Relaxed point defects in YAsP4 (P21/m)

Each is one defect in a periodic cell, named by the atoms that it adds and removes. Nearby atoms may have rearranged, and its site needn't be the most stable one. Unless it was free, the lattice is the bulk crystal's, which may come from another functional.

One interstitial H atom (As8HP32Y8, charge +1), loosely relaxed in r2SCAN:
49
Lattice="-8.9044 0 -5.2888 2.2065 0 -10.6089 1.1032 -9.5526 -5.3044" pbc="T T T"
P -4.218 -8.754 -18.252
P -5.112 -9.305 -16.383
P -0.135 -9.315 -16.396
P -5.141 -5.042 -16.386
P -3.24 -4.562 -15.364
Y -6.788 -7.175 -15.05
Y -1.807 -7.194 -15.038
As -5.749 -2.394 -13.824
As -0.842 -2.329 -13.835
P -4.088 -3.968 -13.476
P -4.034 -0.878 -13.48
P 0.799 -3.872 -13.407
P -5.396 -8.735 -12.964
P -0.373 -8.704 -12.99
P -5.415 -5.637 -12.969
P -0.406 -5.636 -12.976
As 1.332 -7.154 -12.681
As -3.721 -7.18 -12.612
Y -2.703 -2.406 -11.39
Y 2.318 -2.399 -11.403
P -6.198 -9.397 -11.078
P -1.226 -9.302 -11.107
P -6.281 -5.038 -11.086
P -1.232 -5.027 -11.08
P -4.371 -4.554 -10.076
P 0.679 -4.554 -10.066
P -4.33 -0.265 -10.051
P 0.662 -0.266 -10.086
Y -7.719 -7.348 -9.747
Y -2.857 -7.163 -9.745
As -6.905 -2.41 -8.527
As -1.868 -2.391 -8.514
P -5.212 -3.956 -8.191
P -0.158 -3.917 -8.184
P -5.21 -0.864 -8.185
P -0.179 -0.836 -8.194
P -1.481 -8.698 -7.66
P -6.5 -5.645 -7.661
P -1.429 -5.611 -7.656
As -4.776 -7.161 -7.334
As 0.228 -7.181 -7.29
Y -3.833 -2.386 -6.123
Y 1.279 -2.328 -6.146
P -2.398 -5.04 -5.808
P -0.641 -4.228 -4.793
P -0.437 -0.248 -4.775
P -5.393 -0.25 -4.749
H 0.098 -5.339 -4.37
P -1.293 -0.831 -2.886

One interstitial H atom (As8HP32Y8, charge -1), loosely relaxed in r2SCAN:
49
Lattice="-8.9044 0 -5.2888 2.2065 0 -10.6089 1.1032 -9.5526 -5.3044" pbc="T T T"
P -4.324 -8.737 -18.266
As -2.626 -7.19 -17.931
P -5.186 -9.338 -16.391
P -0.17 -9.328 -16.408
P -5.141 -5.016 -16.401
P -3.239 -4.533 -15.385
Y -1.815 -7.191 -15.047
Y -6.776 -7.147 -15.029
As -5.832 -2.405 -13.81
As -0.717 -2.403 -13.837
P 0.933 -3.998 -13.481
P -4.123 -3.949 -13.516
P -4.124 -0.859 -13.517
P -5.395 -8.743 -12.98
P -0.422 -8.72 -12.966
P -0.405 -5.653 -12.97
P -5.424 -5.624 -12.961
As -3.727 -7.171 -12.627
As 1.296 -7.196 -12.626
Y -2.744 -2.403 -11.507
Y 2.299 -2.403 -11.417
P -6.245 -9.345 -11.098
P -1.241 -9.246 -11.053
P -6.288 -5.023 -11.086
P -1.273 -5.031 -11.104
P -4.371 -4.553 -10.087
P 0.622 -4.55 -10.07
P -4.372 -0.255 -10.088
P 0.62 -0.257 -10.07
Y -7.879 -7.214 -9.726
Y -2.918 -7.171 -9.743
As -1.977 -2.404 -8.746
As -6.883 -2.404 -8.522
P -5.178 -3.939 -8.182
P -0.291 -3.915 -8.222
P -5.178 -0.87 -8.183
P -0.291 -0.894 -8.222
P -1.51 -8.706 -7.664
P -6.499 -5.618 -7.675
P -1.526 -5.64 -7.663
As 0.192 -7.162 -7.32
Y -3.511 -2.403 -6.156
H -1.292 -2.404 -6.054
Y 0.887 -2.403 -6.05
P -2.345 -5.114 -5.75
P -5.446 -0.276 -4.777
P -0.437 -4.695 -4.719
P -0.438 -0.113 -4.719
P -1.273 -0.808 -2.871
